Relaxed structures from a DFT study of Zn on Sn's site in free-standing monolayer SnSe (puckered)

They can include metastable forms and reference structures, such as a clean host or a free molecule. Learned potentials proposed many of the starting structures, and made any amorphous part.

A slab (Se50Sn49Zn), relaxed in HSE06:
100
Lattice="20.9809 0 0 0 22.5508 0 0 0 19" pbc="T T F"
Se 2.097 2.746 7.985
Sn 4.212 4.574 8.001
Sn 20.965 4.575 8.003
Sn 4.255 22.542 8.044
Sn 20.923 22.543 8.044
Sn 8.404 0.045 8.107
Sn 12.589 0.038 8.112
Sn 16.775 0.045 8.108
Sn 8.397 4.545 8.071
Sn 12.589 4.547 8.103
Sn 16.781 4.545 8.072
Sn 4.203 9.067 8.09
Sn 8.394 9.065 8.123
Sn 12.588 9.054 8.126
Sn 16.782 9.066 8.124
Sn 20.974 9.067 8.09
Sn 4.201 13.567 8.123
Sn 8.402 13.566 8.142
Sn 16.775 13.566 8.142
Sn 20.977 13.567 8.123
Sn 4.201 18.058 8.105
Sn 8.403 18.07 8.138
Sn 16.774 18.069 8.137
Sn 20.976 18.058 8.105
Se 6.292 2.671 8.219
Se 18.885 2.672 8.22
Se 2.098 7.202 8.247
Sn 12.588 13.57 8.16
Sn 12.589 18.091 8.155
Se 10.491 2.669 8.285
Se 14.687 2.668 8.286
Se 6.301 7.198 8.295
Se 10.489 7.181 8.3
Se 14.687 7.183 8.3
Se 18.876 7.198 8.294
Se 2.098 11.697 8.306
Se 6.304 11.7 8.32
Se 10.5 11.692 8.342
Se 14.676 11.691 8.341
Se 18.873 11.7 8.32
Se 2.098 16.193 8.309
Se 6.307 16.193 8.321
Se 18.87 16.192 8.321
Se 2.098 20.71 8.254
Se 6.312 20.689 8.302
Se 10.49 20.714 8.317
Se 14.688 20.715 8.317
Se 18.866 20.689 8.302
Se 10.498 16.208 8.352
Se 14.68 16.208 8.352
Zn 2.1 1.632 10.092
Se 0.066 0.485 10.722
Se 4.131 0.484 10.723
Se 0.028 4.882 10.676
Se 4.168 4.882 10.674
Se 8.373 4.904 10.738
Se 16.804 4.905 10.739
Se 8.355 0.45 10.76
Se 12.589 0.426 10.773
Se 16.823 0.449 10.761
Se 12.589 4.922 10.767
Se 0.002 9.425 10.76
Se 4.194 9.426 10.76
Se 8.39 9.425 10.791
Se 12.588 9.409 10.797
Se 16.787 9.425 10.792
Se 0 13.945 10.789
Se 4.196 13.945 10.789
Se 8.396 13.946 10.809
Se 16.781 13.945 10.809
Se 12.589 13.95 10.827
Se 0.002 18.456 10.765
Se 4.195 18.457 10.765
Se 8.387 18.475 10.803
Se 12.589 18.494 10.817
Se 16.791 18.475 10.803
Sn 6.244 2.368 10.892
Sn 18.936 2.367 10.892
Sn 2.098 6.756 10.903
Sn 2.098 20.338 10.93
Sn 10.471 2.298 10.954
Sn 14.709 2.297 10.955
Sn 6.238 6.752 10.953
Sn 10.477 6.784 10.959
Sn 14.7 6.785 10.959
Sn 18.938 6.753 10.952
Sn 2.098 11.293 10.968
Sn 6.289 11.293 10.982
Sn 10.487 11.284 11.002
Sn 14.689 11.284 11.002
Sn 18.888 11.293 10.982
Sn 2.098 15.817 10.977
Sn 6.293 15.814 10.987
Sn 10.492 15.815 11.015
Sn 14.686 15.815 11.015
Sn 18.885 15.814 10.987
Sn 6.301 20.317 10.971
Sn 18.877 20.317 10.971
Sn 10.491 20.368 10.985
Sn 14.688 20.368 10.985

A slab (Se50Sn49Zn), relaxed in HSE06:
100
Lattice="20.9809 0 0 0 22.5508 0 0 0 19" pbc="T T F"
Se 2.169 2.634 7.835
Sn 4.234 4.512 8.014
Sn 20.924 22.533 8.11
Sn 8.361 0.008 8.242
Sn 16.763 0.025 8.229
Sn 4.143 0.086 8.205
Sn 0.104 4.456 8.243
Sn 8.403 4.52 8.183
Sn 12.577 4.525 8.227
Sn 16.787 4.564 8.236
Sn 8.4 9.099 8.225
Sn 20.972 18.065 8.242
Sn 12.576 0.007 8.251
Se 6.316 2.648 8.343
Sn 0.039 9.029 8.256
Sn 4.181 9.032 8.252
Sn 12.564 9.094 8.252
Sn 16.787 9.057 8.289
Sn 0.006 13.571 8.28
Sn 4.192 13.575 8.265
Sn 8.366 13.595 8.292
Sn 12.602 13.585 8.333
Sn 16.812 13.573 8.297
Sn 4.187 18.085 8.256
Sn 8.39 18.08 8.317
Sn 12.586 18.083 8.305
Sn 16.775 18.075 8.28
Se 10.488 2.643 8.406
Se 14.695 2.683 8.436
Se 18.86 2.678 8.388
Se 2.09 7.129 8.447
Se 6.33 7.226 8.373
Se 10.496 7.21 8.431
Se 14.662 7.225 8.436
Se 18.917 7.159 8.433
Se 2.081 20.713 8.366
Se 14.672 20.68 8.448
Se 18.846 20.67 8.395
Se 2.105 11.703 8.455
Se 6.283 11.693 8.464
Se 10.497 11.742 8.471
Se 14.732 11.652 8.478
Se 18.881 11.687 8.482
Se 2.09 16.192 8.452
Se 6.303 16.212 8.47
Se 10.499 16.169 8.504
Se 14.675 16.2 8.504
Se 18.876 16.192 8.467
Se 6.25 20.712 8.487
Se 10.484 20.696 8.468
Zn 1.885 2.125 10.257
Se 4.297 4.87 10.712
Se 0.045 0.464 10.755
Se 3.909 0.706 10.831
Se 8.394 4.905 10.848
Se 8.335 0.418 10.891
Se 12.582 0.415 10.913
Se 16.784 0.401 10.886
Se 0.579 4.228 10.907
Se 12.554 4.906 10.889
Se 16.751 5.014 10.907
Se 0.034 9.448 10.917
Se 4.191 9.4 10.916
Se 8.384 9.441 10.898
Se 12.566 9.476 10.932
Se -0.001 13.938 10.946
Se 4.191 13.962 10.931
Se 0.004 18.485 10.897
Se 4.168 18.469 10.914
Se 16.798 18.474 10.943
Sn 6.167 2.331 11.029
Sn 18.945 2.288 11.049
Sn 6.296 6.778 11.029
Se 16.884 9.31 10.996
Se 12.636 13.9 11.011
Se 8.376 13.955 10.963
Se 16.795 13.963 10.959
Se 8.376 18.47 10.985
Se 12.574 18.474 10.964
Sn 2.074 20.4 11.048
Sn 10.435 2.269 11.077
Sn 14.685 2.264 11.096
Sn 2.145 6.513 11.091
Sn 10.453 6.778 11.086
Sn 14.598 6.806 11.097
Sn 18.659 7.019 11.08
Sn 2.126 11.303 11.119
Sn 6.263 11.28 11.124
Sn 10.436 11.336 11.131
Sn 14.618 11.332 11.119
Sn 18.962 11.305 11.141
Sn 2.097 15.836 11.119
Sn 6.269 15.844 11.136
Sn 18.893 15.835 11.135
Sn 6.281 20.325 11.137
Sn 10.483 20.363 11.138
Sn 14.687 20.353 11.121
Sn 18.884 20.355 11.071
Sn 10.49 15.795 11.16
Sn 14.713 15.834 11.165

A slab (Se50Sn49Zn, charge -1, net moment 1 μB), relaxed in r2SCAN+rVV10:
100
Lattice="20.8404 0 0 0 22.4615 0 0 0 19" pbc="T T F"
Se 2.123 2.596 7.825
Sn 16.62 9.123 7.845
Sn 20.812 0.011 7.934
Sn 4.143 4.449 7.876
Sn 16.728 4.446 7.924
Se 18.674 7.299 7.854
Sn 0.054 8.971 7.919
Sn 12.513 9.007 7.928
Sn 8.307 0.035 8.021
Sn 12.499 0.027 8.013
Sn 16.674 0.026 8.026
Sn 4.087 0.173 8.021
Sn 8.338 4.505 7.973
Sn 12.522 4.531 7.973
Sn 8.338 9.052 7.978
Sn 0.012 13.526 7.979
Sn 4.168 13.508 8.016
Sn 8.299 13.496 8.016
Sn 16.672 13.544 7.963
Sn 12.479 13.587 8.019
Sn 0.013 18.02 7.995
Sn 4.178 18.039 8.013
Sn 12.468 18.02 8.032
Sn 16.664 18.024 8.007
Se 14.595 7.153 8.135
Sn 4.073 8.892 8.074
Sn 8.295 18.065 8.064
Se 6.281 2.621 8.234
Se 14.605 2.644 8.22
Se 10.433 2.659 8.234
Se 6.278 7.185 8.219
Se 10.431 7.158 8.206
Se 2.092 11.669 8.239
Se 10.417 11.68 8.239
Se 14.555 11.727 8.224
Se 18.765 11.662 8.176
Se 2.1 16.155 8.247
Se 18.76 16.162 8.236
Se 2.09 20.647 8.223
Se 18.729 20.583 8.219
Se 18.784 2.59 8.331
Se 6.219 11.599 8.251
Se 6.255 16.165 8.284
Se 10.366 16.166 8.281
Se 14.568 16.152 8.256
Se 10.428 20.629 8.288
Se 14.577 20.614 8.258
Se 6.223 20.67 8.298
Se 2.014 6.98 8.407
Sn 20.828 4.528 8.639
Zn 1.977 1.998 10.22
Sn 19.024 6.527 10.407
Se 16.691 9.368 10.529
Se 0.049 0.367 10.595
Se 4.326 4.833 10.574
Se 8.375 4.909 10.63
Se 12.551 4.924 10.625
Se 16.746 4.961 10.552
Se 8.356 9.406 10.643
Se 12.529 9.402 10.592
Se 20.805 9.375 10.582
Se 16.677 13.908 10.628
Se 20.838 13.903 10.643
Se 8.341 0.419 10.677
Se 12.525 0.442 10.673
Se 16.655 0.351 10.691
Se 3.98 0.61 10.692
Se 4.131 9.355 10.712
Se 4.165 13.89 10.679
Se 8.312 13.874 10.678
Se 12.485 13.92 10.687
Se 0.012 18.394 10.655
Se 4.166 18.398 10.673
Se 8.311 18.43 10.736
Se 12.486 18.373 10.693
Se 16.673 18.388 10.672
Sn 14.669 6.816 10.804
Sn 18.763 11.227 10.836
Sn 6.186 2.302 10.915
Sn 10.411 2.293 10.9
Sn 14.62 2.28 10.886
Sn 6.29 6.758 10.876
Sn 10.463 6.775 10.869
Sn 2.039 11.216 10.895
Sn 6.222 11.221 10.914
Sn 14.638 11.237 10.87
Sn 10.442 11.266 10.892
Sn 2.082 15.764 10.908
Sn 6.238 15.753 10.941
Sn 10.393 15.76 10.938
Sn 14.59 15.771 10.916
Sn 18.757 15.765 10.898
Sn 14.586 20.247 10.926
Sn 2.081 20.294 10.895
Sn 6.231 20.286 10.94
Sn 18.771 20.26 10.888
Sn 18.823 2.186 10.987
Sn 10.412 20.275 10.951
Sn 2.15 6.377 11.083
Se 0.813 3.927 11.175

A slab (Se50Sn49Zn, charge -1, net moment 1 μB), relaxed in r2SCAN+rVV10:
100
Lattice="20.8404 0 0 0 22.4615 0 0 0 19" pbc="T T F"
Se 2.042 2.578 7.819
Sn 4.208 0.009 7.932
Sn 0.03 4.439 7.88
Sn 8.288 4.445 7.936
Se 6.339 7.298 7.864
Sn 4.117 8.969 7.933
Sn 12.503 9 7.928
Sn 8.395 9.122 7.858
Sn 8.343 0.025 8.029
Sn 12.514 0.023 8.012
Sn 16.704 0.025 8.02
Sn 0.084 0.165 8.013
Sn 12.493 4.53 7.979
Sn 16.673 4.501 7.973
Sn 16.68 9.048 7.976
Sn 0.009 13.501 8.009
Sn 4.163 13.52 7.976
Sn 8.344 13.539 7.961
Sn 16.717 13.488 8.009
Sn 12.534 13.58 8.016
Sn 4.164 18.015 7.988
Sn 8.352 18.019 8.004
Sn 12.548 18.011 8.027
Sn 20.837 18.036 8.006
Se 10.418 7.149 8.142
Sn 0.102 8.885 8.075
Sn 16.719 18.062 8.057
Se 10.41 2.642 8.224
Se 18.73 2.614 8.23
Se 14.579 2.655 8.234
Se 14.586 7.153 8.207
Se 18.736 7.179 8.217
Se 18.798 11.593 8.247
Se 2.082 11.663 8.24
Se 6.249 11.657 8.179
Se 10.457 11.719 8.224
Se 14.598 11.674 8.233
Se 2.075 16.152 8.24
Se 6.255 16.158 8.234
Se 2.085 20.645 8.215
Se 6.29 20.579 8.217
Se 6.232 2.584 8.338
Se 10.446 16.144 8.251
Se 14.646 16.156 8.273
Se 18.759 16.163 8.275
Se 10.438 20.61 8.256
Se 14.583 20.623 8.286
Se 18.784 20.659 8.295
Se 2.159 6.972 8.409
Sn 4.187 4.522 8.648
Zn 2.189 1.986 10.216
Sn 5.989 6.522 10.415
Se 8.323 9.365 10.54
Se 4.124 0.359 10.592
Se 20.688 4.825 10.578
Se 12.465 4.922 10.631
Se 16.64 4.904 10.63
Se 8.271 4.96 10.563
Se 4.209 9.37 10.593
Se 12.487 9.399 10.591
Se 16.662 9.402 10.641
Se 4.175 13.897 10.64
Se 8.336 13.902 10.625
Se 4.162 18.392 10.648
Se 8.359 0.347 10.694
Se 12.488 0.44 10.672
Se 16.671 0.412 10.676
Se 0.19 0.599 10.684
Se 0.043 9.347 10.714
Se 0.009 13.889 10.672
Se 12.528 13.911 10.684
Se 16.705 13.869 10.671
Se 0.01 18.395 10.666
Se 8.341 18.382 10.669
Se 12.527 18.366 10.69
Se 16.7 18.423 10.731
Sn 10.348 6.817 10.812
Sn 6.251 11.227 10.841
Sn 10.393 2.278 10.889
Sn 14.6 2.29 10.899
Sn 18.825 2.295 10.909
Sn 14.555 6.774 10.87
Sn 18.727 6.754 10.874
Sn 2.136 11.208 10.897
Sn 10.379 11.235 10.87
Sn 18.796 11.217 10.91
Sn 14.575 11.262 10.887
Sn 18.777 15.748 10.932
Sn 2.092 15.76 10.901
Sn 6.257 15.757 10.894
Sn 10.426 15.764 10.91
Sn 14.622 15.753 10.929
Sn 10.427 20.24 10.923
Sn 2.097 20.292 10.887
Sn 6.244 20.256 10.885
Sn 14.601 20.267 10.949
Sn 18.784 20.277 10.936
Sn 6.187 2.182 10.993
Sn 2.026 6.368 11.083
Se 3.353 3.91 11.181

A slab (Se50Sn49Zn, charge -2), relaxed in r2SCAN+rVV10:
100
Lattice="20.8404 0 0 0 22.4615 0 0 0 19" pbc="T T F"
Se 2.242 2.406 7.786
Sn 4.051 0.227 7.946
Sn 4.137 4.376 7.889
Sn 16.606 9.143 7.922
Sn 20.797 0.041 7.95
Sn 8.345 4.52 8.008
Sn 12.51 4.533 8.031
Sn 16.709 4.453 8.019
Se 18.64 7.323 8.024
Sn 0.029 8.96 8.021
Sn 12.518 9.033 8.011
Sn 8.319 9.068 8.037
Sn 0.004 18.04 8.044
Sn 8.319 22.41 8.049
Sn 12.511 0.029 8.068
Sn 16.677 0.067 8.104
Sn 4.031 8.895 8.144
Sn -0.001 13.529 8.056
Sn 4.158 13.529 8.076
Sn 8.292 13.53 8.088
Sn 16.668 13.549 8.056
Sn 12.462 13.628 8.09
Sn 12.466 17.996 8.11
Sn 16.662 18.035 8.079
Sn 4.17 18.064 8.052
Sn 8.272 18.118 8.113
Se 6.322 2.617 8.234
Se 14.575 7.171 8.232
Se 2.065 20.667 8.206
Se 14.565 2.629 8.27
Se 10.429 2.664 8.268
Se 6.263 7.198 8.251
Se 10.425 7.188 8.264
Se 6.215 11.629 8.316
Se 2.088 11.688 8.304
Se 10.4 11.709 8.31
Se 18.766 11.659 8.27
Se 14.54 11.766 8.306
Se 14.587 16.137 8.34
Se 2.085 16.169 8.297
Se 6.242 16.195 8.33
Se 18.757 16.179 8.304
Se 6.323 20.529 8.329
Se 10.459 20.59 8.345
Se 14.591 20.636 8.321
Se 18.711 20.594 8.257
Se 18.756 2.622 8.376
Se 2.009 6.973 8.444
Se 10.393 16.158 8.371
Sn 20.646 4.716 8.811
Zn 2.015 1.978 10.201
Se 0.043 0.373 10.605
Se 4.026 0.563 10.644
Se 4.331 4.798 10.582
Se 16.686 4.915 10.64
Sn 18.976 6.519 10.618
Se 16.646 9.404 10.596
Se 8.344 0.391 10.694
Se 12.508 0.437 10.723
Se 8.372 4.916 10.664
Se 12.527 4.926 10.682
Se 8.338 9.412 10.7
Se 12.507 9.433 10.67
Se 20.824 9.36 10.677
Se 4.161 13.919 10.734
Se 8.296 13.913 10.747
Se 16.697 13.914 10.719
Se 20.836 13.918 10.715
Se 0.018 18.429 10.697
Se 4.147 18.423 10.706
Se 16.682 18.408 10.739
Se 16.66 0.378 10.767
Se 4.134 9.37 10.78
Se 12.491 13.919 10.761
Se 8.347 18.389 10.801
Se 12.516 18.378 10.768
Sn 6.188 2.274 10.91
Sn 10.398 2.281 10.927
Sn 14.617 2.29 10.936
Sn 6.265 6.737 10.898
Sn 10.45 6.786 10.919
Sn 14.666 6.799 10.895
Sn 18.757 11.197 10.925
Sn 14.62 11.272 10.949
Sn 18.781 20.299 10.922
Sn 2.083 20.352 10.881
Sn 18.856 2.252 11.02
Sn 2.03 11.214 10.958
Sn 6.212 11.234 10.973
Sn 10.424 11.284 10.956
Sn 2.078 15.788 10.955
Sn 6.23 15.794 10.984
Sn 10.393 15.78 11.014
Sn 14.592 15.761 10.995
Sn 18.765 15.783 10.963
Sn 6.254 20.268 10.964
Sn 10.429 20.256 11.008
Sn 14.605 20.272 10.984
Sn 2.133 6.325 11.109
Se 0.882 3.853 11.214

A slab (Se50Sn49Zn, charge -2), relaxed in r2SCAN+rVV10:
100
Lattice="20.8404 0 0 0 22.4615 0 0 0 19" pbc="T T F"
Se 2.084 2.678 7.801
Sn 8.38 13.575 7.938
Sn 4.147 18.012 7.917
Sn 8.369 17.999 7.91
Sn 20.815 18.018 7.931
Sn 4.213 22.447 7.864
Sn 8.327 0.047 7.984
Sn 12.496 0.012 7.963
Sn 16.699 0.115 8.004
Sn 0.057 0.167 7.98
Sn 0.029 4.497 7.984
Sn 16.644 4.499 8.035
Sn 4.109 8.918 7.974
Sn 8.33 9.078 8.003
Sn 16.693 13.448 8.008
Sn 4.156 13.513 7.963
Sn 20.825 13.47 8.007
Sn 12.564 13.562 7.984
Sn 12.573 18.075 7.953
Sn 16.722 18.069 7.982
Sn 8.234 4.459 8.068
Sn 12.451 4.546 8.063
Sn 12.446 8.971 8.059
Sn 16.685 9.002 8.095
Se 2.066 20.637 8.145
Se 6.287 20.565 8.115
Se 18.683 2.591 8.184
Se 10.386 2.651 8.235
Sn 0.099 8.844 8.19
Se 6.263 11.697 8.194
Se 10.48 11.733 8.217
Se 2.05 16.149 8.174
Se 10.453 16.132 8.157
Se 18.751 16.134 8.216
Se 6.238 16.151 8.156
Se 14.67 16.202 8.199
Se 10.425 20.596 8.163
Se 14.558 20.598 8.173
Se 18.795 20.743 8.22
Se 14.533 2.674 8.262
Se 10.346 7.128 8.309
Se 14.556 7.142 8.298
Se 18.747 7.134 8.34
Se 6.271 7.247 8.264
Se 2.072 11.648 8.274
Se 14.59 11.613 8.278
Se 18.773 11.574 8.289
Se 6.234 2.547 8.361
Se 2.168 6.98 8.572
Sn 4.136 4.501 8.659
Zn 2.214 1.939 10.163
Se 4.129 0.265 10.521
Se 8.358 0.279 10.641
Se 16.604 0.346 10.648
Se 12.453 0.387 10.625
Se 0.212 0.617 10.643
Se 4.228 9.505 10.611
Se 16.682 13.907 10.647
Se 4.159 13.951 10.611
Se 8.349 13.956 10.592
Se 12.557 13.983 10.634
Se 4.151 18.388 10.571
Se 8.331 18.372 10.565
Se 12.522 18.368 10.603
Se 20.824 18.404 10.578
Se 16.731 18.48 10.644
Se 20.768 4.693 10.656
Se 8.166 4.844 10.701
Se 12.416 4.904 10.722
Se 16.621 4.862 10.699
Se 12.471 9.406 10.704
Se 16.658 9.384 10.749
Se 8.356 9.509 10.652
Se -0.001 13.909 10.659
Se 0.028 9.386 10.805
Sn 2.074 15.806 10.842
Sn 6.266 15.81 10.823
Sn 10.469 15.858 10.823
Sn 10.425 20.25 10.833
Sn 2.09 20.286 10.814
Sn 6.245 20.266 10.786
Sn 14.641 20.366 10.844
Sn 10.328 2.246 10.887
Sn 14.587 2.207 10.915
Sn 18.984 2.483 10.876
Sn 5.97 6.921 10.922
Sn 14.577 11.246 10.94
Sn 2.076 11.281 10.936
Sn 10.427 11.335 10.883
Sn 6.297 11.382 10.861
Sn 14.626 15.83 10.861
Sn 18.757 15.775 10.875
Sn 18.789 20.332 10.861
Sn 6.122 2.159 11.018
Sn 18.831 6.597 10.98
Sn 10.223 6.692 10.962
Sn 14.538 6.738 10.95
Sn 18.78 11.223 10.962
Se 3.481 3.739 11.199
Sn 2.919 6.497 11.186

A slab (Se50Sn49Zn, charge -2), relaxed in r2SCAN+rVV10:
100
Lattice="20.8404 0 0 0 22.4615 0 0 0 19" pbc="T T F"
Sn 0.117 8.971 7.388
Sn 4.084 4.48 7.52
Sn 4.147 8.952 7.494
Sn 20.838 13.531 7.548
Sn 20.777 0.046 7.636
Sn 8.32 4.512 7.649
Sn 0.021 4.702 7.649
Se 2.129 7.139 7.622
Se 18.75 7.191 7.601
Sn 8.335 8.981 7.6
Sn 12.538 8.97 7.625
Sn 16.661 9.034 7.579
Sn 4.193 13.504 7.56
Sn 8.355 13.515 7.601
Sn 12.5 13.535 7.636
Sn 16.66 13.554 7.589
Sn 0.001 18.049 7.621
Sn 4.182 18.033 7.592
Sn 8.326 18.049 7.643
Sn 16.649 18.055 7.643
Sn 4.106 0.133 7.706
Sn 8.306 0.112 7.696
Sn 12.497 0.075 7.708
Se 2.004 2.699 7.741
Sn 12.567 4.509 7.727
Sn 12.485 18.068 7.659
Sn 16.685 0.062 7.767
Se 6.244 2.641 7.849
Sn 16.834 4.394 7.768
Se 6.262 7.119 7.795
Se 2.085 11.659 7.753
Se 6.276 11.654 7.817
Se 18.735 11.692 7.769
Se 6.265 16.149 7.828
Se 2.097 16.166 7.813
Se 18.749 16.177 7.835
Se 10.441 2.667 7.929
Se 10.445 7.125 7.87
Se 14.631 7.114 7.875
Se 10.439 11.639 7.85
Se 14.586 11.669 7.856
Se 10.393 16.173 7.85
Se 14.557 16.17 7.869
Se 2.078 20.647 7.883
Se 18.726 20.578 7.887
Se 6.211 20.708 7.899
Se 10.407 20.676 7.91
Se 14.582 20.651 7.882
Se 14.649 2.63 7.994
Se 18.989 2.744 8.36
Zn 1.976 1.95 10.084
Sn 19.24 6.432 10.101
Se 20.832 9.354 10.068
Se 4.106 4.834 10.174
Se 4.143 9.347 10.172
Se 8.328 9.384 10.25
Se 16.721 9.367 10.238
Se 0.007 13.908 10.208
Se 4.167 13.879 10.219
Se 16.669 13.924 10.248
Se 4.199 18.364 10.247
Se 0.076 0.197 10.299
Se 8.282 0.47 10.347
Se 8.311 4.923 10.295
Se 12.526 9.401 10.274
Se 8.348 13.898 10.254
Se 12.495 13.917 10.289
Se 0.021 18.368 10.284
Se 8.305 18.418 10.304
Se 12.477 18.403 10.301
Se 16.667 18.392 10.299
Se 16.64 0.261 10.41
Se 12.5 0.424 10.374
Se 4.016 0.553 10.362
Se 12.545 4.93 10.365
Se 16.796 4.962 10.374
Sn 1.446 5.917 10.395
Sn 2.065 11.18 10.406
Sn 18.826 11.217 10.416
Sn 6.094 2.402 10.531
Sn 6.085 6.741 10.456
Sn 10.418 6.757 10.538
Sn 6.19 11.205 10.474
Sn 10.409 11.246 10.504
Sn 14.646 11.236 10.51
Sn 6.248 15.744 10.487
Sn 2.095 15.759 10.469
Sn 10.427 15.792 10.513
Sn 14.586 15.8 10.524
Sn 18.763 15.773 10.49
Sn 2.092 20.246 10.548
Sn 6.237 20.276 10.541
Sn 14.69 2.196 10.645
Sn 10.379 2.298 10.59
Sn 14.709 6.782 10.55
Sn 10.426 20.274 10.563
Sn 18.785 20.274 10.555
Sn 14.667 20.364 10.566
Sn 19.313 2.313 11.045
Se 0.924 3.474 11.612

A slab (Se50Sn49Zn, charge -2), relaxed in HSE06:
100
Lattice="20.9809 0 0 0 22.5508 0 0 0 19" pbc="T T F"
Se 2.077 2.668 7.805
Sn 4.175 18.069 7.949
Sn 8.419 18.055 7.935
Sn 4.236 22.526 7.892
Sn 8.379 0.042 8.023
Sn 0.046 0.146 8.015
Sn 16.806 0.086 8.045
Sn 0.012 4.497 8.027
Sn 4.143 8.938 8.04
Sn 4.188 13.543 7.997
Sn 16.797 13.496 8.032
Sn 20.966 13.507 8.043
Sn 8.434 13.608 7.966
Sn 12.636 13.592 8.006
Sn 12.648 18.133 7.977
Sn 16.826 18.12 8.01
Sn 20.957 18.07 7.966
Sn 12.577 22.548 8.001
Sn 8.296 4.474 8.125
Sn 12.537 4.539 8.105
Sn 16.753 4.5 8.083
Sn 12.529 8.987 8.095
Sn 16.796 9.02 8.131
Sn 8.376 9.075 8.051
Se 2.066 16.194 8.139
Se 6.275 16.198 8.111
Se 10.513 16.181 8.108
Se 6.322 20.639 8.077
Se 2.078 20.707 8.111
Se 10.486 20.671 8.123
Se 14.656 20.653 8.13
Se 10.461 2.637 8.204
Se 18.808 2.589 8.163
Se 14.638 2.662 8.235
Sn 0.095 8.874 8.234
Se 14.686 11.647 8.242
Se 2.087 11.666 8.245
Se 6.306 11.724 8.168
Se 10.543 11.754 8.179
Se 18.881 16.176 8.176
Se 14.758 16.251 8.155
Se 18.92 20.798 8.195
Se 6.269 2.558 8.328
Se 10.42 7.134 8.294
Se 18.875 7.149 8.328
Se 6.302 7.238 8.272
Se 14.654 7.152 8.274
Se 18.889 11.617 8.258
Sn 4.127 4.473 8.617
Se 2.179 7.009 8.587
Zn 2.229 1.925 10.185
Se 4.159 0.25 10.549
Se 4.189 13.989 10.642
Se 8.406 13.999 10.617
Se 4.178 18.445 10.603
Se 8.383 18.426 10.59
Se 12.592 18.421 10.624
Se 20.967 18.453 10.613
Se 8.407 0.275 10.68
Se 16.7 0.301 10.688
Se 12.539 0.354 10.661
Se 0.208 0.599 10.678
Se 20.874 4.688 10.697
Se 16.727 4.865 10.746
Se 12.558 9.434 10.736
Se 4.276 9.536 10.677
Se 8.411 9.531 10.694
Se 0.002 13.945 10.694
Se 12.632 14.022 10.653
Se 16.786 13.958 10.671
Se 16.838 18.521 10.671
Sn 6.29 20.327 10.746
Se 8.261 4.819 10.757
Se 12.51 4.897 10.763
Se 0.009 9.442 10.842
Se 16.762 9.416 10.78
Sn 6.355 11.422 10.837
Sn 10.493 11.363 10.847
Sn 18.879 15.827 10.834
Sn 2.091 15.85 10.805
Sn 6.31 15.856 10.778
Sn 10.539 15.91 10.773
Sn 14.709 15.88 10.816
Sn 2.104 20.35 10.776
Sn 10.494 20.314 10.79
Sn 14.734 20.436 10.803
Sn 18.904 20.376 10.835
Sn 14.675 2.177 10.887
Sn 10.385 2.255 10.859
Sn 19.111 2.477 10.856
Sn 10.299 6.684 10.949
Sn 14.631 6.75 10.927
Sn 5.964 6.989 10.933
Sn 2.074 11.329 10.907
Sn 14.669 11.283 10.904
Sn 18.889 11.274 10.932
Sn 6.157 2.165 10.982
Sn 18.936 6.61 10.968
Se 3.518 3.761 11.177
Sn 2.927 6.514 11.195

A slab (Se50Sn49Zn, charge +2), relaxed in HSE06:
100
Lattice="20.9809 0 0 0 22.5508 0 0 0 19" pbc="T T F"
Se 2.734 2.058 7.8
Sn 20.856 0.048 8.014
Sn 8.42 17.962 8.03
Sn 12.599 0.02 8.106
Sn 16.753 0.001 8.09
Sn 4.367 4.487 8.077
Sn 12.615 4.518 8.138
Sn 16.727 4.58 8.123
Sn 20.873 4.618 8.066
Sn 0.107 8.958 8.128
Sn 4.231 9.021 8.126
Sn 8.402 9.02 8.097
Sn 12.528 9.074 8.123
Sn 0.04 13.509 8.106
Sn 4.207 13.497 8.095
Sn 12.607 13.493 8.119
Sn 16.868 13.526 8.087
Sn 8.358 13.552 8.11
Sn 4.176 18.023 8.105
Sn 20.974 18 8.11
Sn 12.605 18.103 8.097
Sn 16.777 18.069 8.09
Sn 8.476 0.269 8.155
Sn 8.471 4.575 8.172
Sn 16.676 9.103 8.153
Se 18.837 2.735 8.3
Se 2.169 7.135 8.345
Se 6.333 7.121 8.314
Se 14.649 7.233 8.337
Se 14.838 11.506 8.292
Se 2.124 11.622 8.333
Se 10.506 11.699 8.305
Se 18.908 11.667 8.341
Se 10.518 16.136 8.301
Se 2.116 16.159 8.332
Se 6.304 16.16 8.309
Se 14.665 16.216 8.307
Se 18.906 16.171 8.296
Se 14.689 20.662 8.316
Se 18.869 20.668 8.287
Se 10.445 20.783 8.302
Se 5.991 21.12 8.301
Se 10.518 2.626 8.376
Se 6.398 2.692 8.437
Se 14.7 2.659 8.363
Se 19.172 6.856 8.393
Se 10.505 7.164 8.385
Se 6.31 11.649 8.351
Se 2.093 20.77 8.397
Sn 3.93 0.02 8.793
Zn 1.872 2.15 10.217
Se 0.611 4.254 10.647
Se 0.04 0.479 10.657
Se 16.789 13.957 10.748
Se 8.3 18.547 10.665
Se 12.616 0.364 10.792
Se 16.827 0.389 10.756
Se 8.372 0.46 10.833
Se 4.323 4.881 10.753
Se 8.449 4.912 10.85
Se 12.592 4.899 10.803
Se 16.733 4.998 10.805
Se 16.969 9.217 10.827
Se 0.045 9.418 10.792
Se 4.222 9.366 10.802
Se 8.405 9.41 10.765
Se 12.589 9.488 10.805
Se 12.682 13.832 10.788
Se 0.016 13.898 10.78
Se 4.221 13.916 10.769
Se 8.416 13.932 10.789
Se 16.803 18.425 10.768
Se 20.975 18.416 10.78
Se 4.194 18.471 10.777
Se 12.543 18.477 10.762
Sn 14.712 2.231 11.029
Sn 18.928 2.301 10.98
Sn 2.167 6.561 10.996
Sn 6.335 6.808 11.005
Sn 14.618 6.816 11.026
Sn 18.705 6.926 11.042
Sn 2.142 11.265 11.013
Sn 6.285 11.253 11.026
Sn 10.438 11.328 10.99
Sn 14.644 11.314 10.968
Sn 18.993 11.272 11.012
Sn 10.532 15.733 10.973
Sn 2.113 15.755 11.01
Sn 6.286 15.801 10.991
Sn 14.734 15.836 10.972
Sn 18.897 15.791 10.98
Sn 14.672 20.309 10.995
Sn 18.85 20.325 10.964
Sn 6.253 20.363 10.987
Sn 10.475 20.391 10.963
Sn 10.536 2.265 11.063
Sn 6.343 2.457 11.132
Sn 10.518 6.794 11.06
Sn 2.011 20.253 11.111
Se 3.886 0.826 11.2
